Relaxed structures: amorphous Co43Fe27B22Mo8

A learned potential made each cell by melting and quenching, and DFT then relaxed it at 0 K.

A cell of the glass, with its volume free (B22Co42Fe27Mo8), relaxed in r2SCAN:
99
Lattice="10.071 0 0 0 10.071 0 0 0 10.071" pbc="T T T"
Co 3.673 1.104 0.228
Co 6.273 4.364 0.308
Fe 4.23 6.943 0.468
Co 2.218 2.979 0.595
Fe 6.047 1.472 0.753
Fe 8.081 2.851 0.82
Co 0.083 4.479 0.838
Fe 5.088 9.269 0.755
B 2.143 7.445 0.913
Co 4.137 4.39 1.132
Co 2.143 5.516 1.34
Co 8.584 6.71 1.295
B 0.36 2.634 1.487
B 8.011 4.801 1.548
Co 9.358 0.991 1.626
Mo 0.234 8.516 1.609
Mo 7.586 9.147 1.597
Fe 1.662 0.949 1.766
Fe 6.228 6.343 1.902
Fe 3.139 8.998 2.17
Mo 4.075 1.978 2.438
B 5.705 0.255 2.697
Fe 6.341 3.65 2.658
Co 3.883 6.554 2.746
Co 7.417 1.506 2.85
Co 9.05 3.448 2.806
Co 1.656 3.52 2.929
Fe 0.144 5.624 2.973
Co 1.673 7.238 3.043
Co 5.338 8.375 3.154
B 9.024 9.973 3.335
Co 7.938 5.533 3.399
Fe 3.884 4.331 3.491
B 2.203 1.615 3.733
Co 8.836 7.75 3.661
Fe 1.179 9.548 3.764
Co 0.049 1.69 3.9
Co 7.197 9.484 4.182
Fe 3.76 0.159 4.256
Co 5.854 5.554 4.354
Co 5.715 1.459 4.526
B 6.822 7.412 4.611
B 8.266 1.087 4.663
B 5.435 3.472 4.735
B 3.874 6.044 4.731
Co 3.063 8.028 4.675
Fe 7.668 3.117 4.832
B 1.441 2.887 4.901
Co 9.952 4.205 4.94
B 5.02 7.307 4.865
Fe 2.023 5.223 4.984
Co 3.5 2.591 5.167
Co 0.454 7.228 5.25
Fe 8.313 5.813 5.622
Fe 9.583 9.746 5.558
Fe 1.801 0.992 5.681
B 1.397 8.935 5.804
Fe 5.396 9.002 5.902
B 6.482 4.386 5.973
Co 4.428 4.69 6.124
Co 8.026 8.194 6.122
B 4.376 0.898 6.222
Fe 9.467 2.045 6.358
Mo 7.076 0.715 6.514
Co 3.669 6.888 6.606
Co 5.338 2.603 6.82
B 7.382 2.967 6.829
Mo 6.1 6.581 6.801
Co 1.458 3.429 6.871
Fe 0.727 5.843 7.149
Mo 3.103 9.252 7.058
B 2.759 5.221 7.188
Co 8.951 4.142 7.306
B 3.603 3.73 7.617
Co 0.507 8.298 7.63
Co 0.943 0.627 7.71
B 6.887 8.533 7.717
Co 8.591 6.644 7.815
Fe 2.978 1.794 7.905
Fe 6.529 4.467 8.038
Co 8.786 10.052 7.984
Fe 5.007 0.563 8.385
Co 4.894 8.127 8.466
Co 4.508 5.492 8.64
Fe 7.244 2.198 8.741
Fe 2.546 6.892 8.684
B 0.217 4.607 8.793
Co 2.178 4.521 9.03
Mo 9.971 2.397 9.209
Co 4.68 3.003 9.229
Co 6.83 9.665 9.304
Fe 8.375 5.065 9.514
Fe 6.66 6.973 9.548
Co 8.753 8.187 9.467
B 1.757 1.27 9.606
Mo 2.493 9.208 9.635
Co 0.489 6.597 9.738
Co 0.205 9.964 9.82
B 8.318 0.781 9.995

A cell of the glass, with its volume free (B22Co44Fe27Mo8), relaxed in r2SCAN:
101
Lattice="10.1454 0 0 0 10.1454 0 0 0 10.1454" pbc="T T T"
Co 0.018 5.898 0.004
Co 1.392 7.68 0.18
Fe 6.313 3.064 0.323
B 2.109 5.647 0.349
Fe 6.155 6.76 0.388
B 0.925 0.918 0.49
Co 2.495 2.31 0.548
Fe 8.072 4.794 0.5
Co 2.637 9.83 0.5
B 7.135 1.195 0.751
Fe 4.754 0.787 1.031
Co 6.639 9.399 0.999
Mo 8.733 7.706 1.067
Co 0.937 4.086 1.292
Fe 3.542 6.856 1.338
Co 0.388 9.492 1.543
Co 8.459 2.681 1.556
B 2.951 4.667 1.627
Co 5.174 5.163 1.843
Fe 4.405 3.001 1.885
B 9.533 5.574 1.941
B 2.055 8.375 1.964
Co 0.376 1.793 2.137
B 6.603 3.835 2.322
Co 1.32 6.275 2.297
B 6.814 7.862 2.311
Fe 4.546 8.802 2.276
Fe 8.379 0.101 2.454
Co 6.518 1.737 2.551
Co 7.472 5.91 2.554
Mo 2.413 0.337 2.916
Co 2.347 2.899 3.005
B 0.146 0.27 3.458
Fe 0.217 8.259 3.464
Mo 0.102 3.908 3.565
Fe 5.406 7.02 3.619
Co 6.377 9.55 3.635
Co 4.639 0.969 3.748
B 6.052 5.006 3.697
Co 2.804 7.764 3.711
B 9.086 1.833 3.791
Mo 3.388 5.134 3.78
Co 9.419 6.2 3.849
Co 7.785 3.6 3.94
Fe 5.221 3.19 4.194
Fe 7.864 7.934 4.363
Fe 6.996 1.505 4.824
Co 0.772 1.61 4.844
Co 1.48 6.256 5
Co 4.222 9.16 4.981
Co 1.402 9.403 4.972
Fe 8.913 10.027 4.979
Co 3.125 2.03 5.082
Fe 7.456 5.61 5.139
B 3.943 6.933 5.217
Co 1.827 3.892 5.347
Co 5.152 5.385 5.545
B 3.963 3.783 5.795
Co 9.686 4.899 5.884
Fe 9.867 7.553 5.913
Fe 8.862 2.437 6.033
Co 6.453 9.723 6.039
Fe 6.013 7.544 6.061
Co 6.473 3.51 6.27
Co 4.839 1.286 6.415
Co 2.61 7.954 6.351
B 8.222 8.656 6.636
Co 2.59 0.454 6.656
Fe 3.109 5.514 6.821
B 8.011 4.454 6.887
B 6.718 1.69 7.036
B 1.142 4.782 7.033
Fe 0.816 2.68 7.061
Mo 0.215 9.857 7.127
Co 8.073 6.593 7.184
B 4.901 4.488 7.378
Co 8.047 0.401 7.473
Co 4.565 9.07 7.473
Fe 3.136 2.965 7.635
Co 1.085 6.686 7.726
Co 5.301 6.534 8.024
B 9.553 1.585 8.068
Co 5.427 2.784 8.27
Fe 9.408 4.848 8.304
Co 7.946 2.761 8.416
Fe 2.27 8.916 8.426
Co 6.757 4.875 8.549
Co 9.588 8.044 8.653
Mo 7.077 8.441 8.663
Fe 3.777 0.815 8.755
Co 1.387 1.154 8.774
Co 1.655 4.419 8.919
Co 3.231 6.889 8.935
Fe 6.211 0.716 9.037
B 8.162 6.505 9.294
Mo 4.097 4.637 9.709
B 0.669 9.46 9.664
Fe 10.056 2.85 9.783
Fe 4.608 8.687 9.797
Mo 8.882 0.358 9.852
B 4.378 2.458 9.917

A cell of the glass, with its volume free (B22Co42Fe27Mo8), relaxed in r2SCAN:
99
Lattice="10.0666 0 0 0 10.0666 0 0 0 10.0666" pbc="T T T"
Fe 0.141 8.039 0.098
Co 2.133 1.286 0.428
Fe 1.328 5.657 0.459
Co 8.244 1.659 0.627
Co 7.947 7.653 0.569
Co 2.202 8.981 0.622
B 3.282 7.273 0.784
Co 5.647 6.969 0.854
Fe 6.002 1.777 1.147
Co 6.381 9.426 1.12
B 8.437 9.683 1.063
Co 3.901 2.765 1.294
Co 9.498 4.201 1.421
Fe 1.635 3.366 1.578
Fe 5.581 4.27 1.577
Fe 3.511 5.449 1.633
Co 4.084 0.362 1.687
Co 7.464 5.588 1.83
Fe 10.028 1.557 2.015
Co 9.594 6.535 2.081
Co 4.183 8.113 2.34
B 2.693 1.681 2.437
Fe 1.669 7.44 2.413
Co 9.657 8.975 2.435
Mo 7.687 3.184 2.84
B 5.489 6.427 2.788
Co 1.836 9.958 2.804
B 5.742 0.147 2.863
Fe 7.806 0.621 2.928
Mo 7.059 8.158 3.049
Co 1.387 5.017 3.107
B 10.029 3.295 3.213
Fe 5.497 2.198 3.577
Fe 3.34 3.538 3.556
B 0.103 0.474 3.803
Co 3.421 6.257 3.843
Co 1.423 2.117 3.86
Co 9.124 4.947 3.867
B 4.624 9.273 3.907
Fe 5.33 4.758 3.977
Fe 3.584 0.974 4.289
Co 9.177 7.387 4.27
B 0.587 8.834 4.256
Fe 7.197 6.032 4.386
Fe 2.668 8.475 4.465
B 7.264 1.679 4.676
Co 5.224 7.516 4.664
Co 9.245 2.126 4.855
Co 6.219 9.934 4.895
Fe 1.23 6.503 4.961
Co 8.781 9.72 4.998
Fe 0.767 3.992 5.21
Fe 7.147 3.699 5.433
Co 1.455 0.381 5.534
B 4.7 3.541 5.546
Co 3.026 4.824 5.593
Co 2.709 2.476 5.857
Co 3.963 9.428 6.012
Co 5.232 1.701 6.106
Fe 7.346 7.972 6.071
Mo 9.263 5.766 6.322
Co 0.438 8.322 6.275
B 0.73 2.348 6.402
Mo 5.29 5.686 6.5
Co 2.996 7.139 6.529
B 5.282 7.98 6.613
Fe 7.546 1.098 6.7
B 8.758 9.234 6.958
B 3.563 1.064 7.17
Fe 8.925 3.316 7.324
Co 9.85 0.838 7.385
Co 6.224 3.436 7.502
Co 3.954 3.386 7.559
Mo 1.313 4.561 7.624
B 3.38 5.349 7.626
Co 7.408 5.385 7.742
Co 5.462 9.837 7.722
B 4.146 8.156 7.907
Co 1.873 1.89 8.104
Fe 8.564 7.409 8.1
Mo 2.245 9.39 8.096
Co 0.82 6.936 8.155
B 10.034 8.975 8.206
Co 6.166 7.532 8.435
B 8.601 1.749 8.713
Co 6.549 1.761 8.84
Co 2.939 6.743 9.034
Mo 7.853 9.664 8.964
Mo 5.106 5.268 9.138
Co 4.081 1.388 9.189
Fe 9.274 5.439 9.385
B 5.627 0.201 9.641
Fe 0.212 2.965 9.563
B 5.152 3.144 9.612
Fe 2.867 3.842 9.583
B 7.155 6.076 9.682
Fe 0.157 0.366 9.82
Co 4.379 8.725 9.808
Fe 7.414 3.795 9.908

A cell of the glass, with its volume free (B22Co44Fe27Mo8), relaxed in r2SCAN:
101
Lattice="10.1476 0 0 0 10.1476 0 0 0 10.1476" pbc="T T T"
Co 6.308 5.6 0.026
Co 9.436 8.5 0.149
Fe 6.311 1.135 0.212
B 3.158 6.652 0.181
Co 6.357 3.459 0.408
Co 4.14 2.64 0.532
B 7.067 9.423 0.567
B 2.316 3.424 0.84
Mo 0.386 4.616 0.797
B 7.57 6.571 1.05
Fe 4.329 5.12 1.129
Fe 5.296 8.05 1.134
Fe 8.72 0.49 1.167
Co 4.065 0.234 1.336
Co 0.622 2.002 1.306
Mo 1.398 9.633 1.31
B 9.284 6.485 1.356
B 2.596 1.721 1.476
Fe 7.961 4.712 1.786
B 5.551 2.019 2.028
Co 2.205 5.41 2.029
Fe 3.021 7.683 2.02
Co 7.907 8.198 1.955
Co 7.63 2.306 2.154
B 9.423 3.293 2.274
Co 0.52 7.472 2.294
Co 6.416 0.081 2.476
Fe 5.943 6.212 2.559
Fe 3.281 3.354 2.911
B 9.452 1.654 3.03
B 6.175 8.332 3.07
Fe 9.66 9.554 3.075
Co 2.143 0.93 3.204
Co 9.959 5.266 3.164
Fe 5.865 3.86 3.311
Co 4.383 9.104 3.365
Co 0.82 2.988 3.563
B 1.923 6.698 3.605
B 6.424 1.864 3.683
Fe 4.402 1.4 3.753
Co 4.033 5.569 3.879
Fe 7.896 6.08 3.927
Co 1.926 8.815 3.96
B 3.502 7.49 4.224
Co 7.735 8.551 4.272
Fe 8.01 0.799 4.443
Mo 8.515 3.351 4.453
Fe 1.828 4.763 4.559
Co 5.645 7.361 4.736
Mo 10.071 7.617 4.711
Mo 0.347 0.935 5.017
Co 5.891 10.04 5.081
B 2.498 0.233 5.184
Co 2.421 2.45 5.249
Co 4.308 3.751 5.491
Co 6.359 4.964 5.471
Co 6.402 2.395 5.731
Co 9.975 5.411 5.714
Co 2.177 6.836 5.68
Fe 3.792 8.799 5.813
Co 4.088 1.127 6.018
Co 8.043 6.765 6.088
Fe 8.741 9.225 6.18
Co 0.501 3.337 6.413
Co 1.337 9.08 6.386
Fe 4.493 6.319 6.546
B 7.206 0.57 6.554
Co 8.929 1.613 6.757
Fe 2.558 4.729 6.924
Co 8.175 4.183 6.952
Mo 6.284 8.485 7.025
Co 1.438 1.243 7.315
B 10.036 10.109 7.389
Fe 10.11 7.45 7.548
Co 5.604 0.898 7.708
B 4.255 8.222 7.832
Mo 3.463 2.564 7.918
Co 6.859 6.022 7.852
Co 3.297 9.953 7.859
Fe 5.382 4.273 7.96
Fe 2.392 7.209 8.046
B 8.144 7.687 7.959
B 9.495 3 8.091
Fe 0.445 5.189 8.197
Fe 7.346 2.389 8.332
Mo 7.963 9.935 8.608
Co 1.07 9.24 8.826
B 5.327 2.43 9.045
B 7.511 4.419 8.991
Co 4.69 6.709 8.995
Fe 1.203 3.082 9.071
Fe 9.967 1.111 9.235
Co 5.343 9.313 9.296
B 4.323 0.941 9.399
Co 2.732 4.867 9.428
Co 8.785 6.014 9.472
Co 7.071 7.747 9.633
Co 2.313 1.06 9.727
Fe 3.171 8.711 9.915
Fe 8.769 3.034 10.136
Co 1.142 6.956 10.124
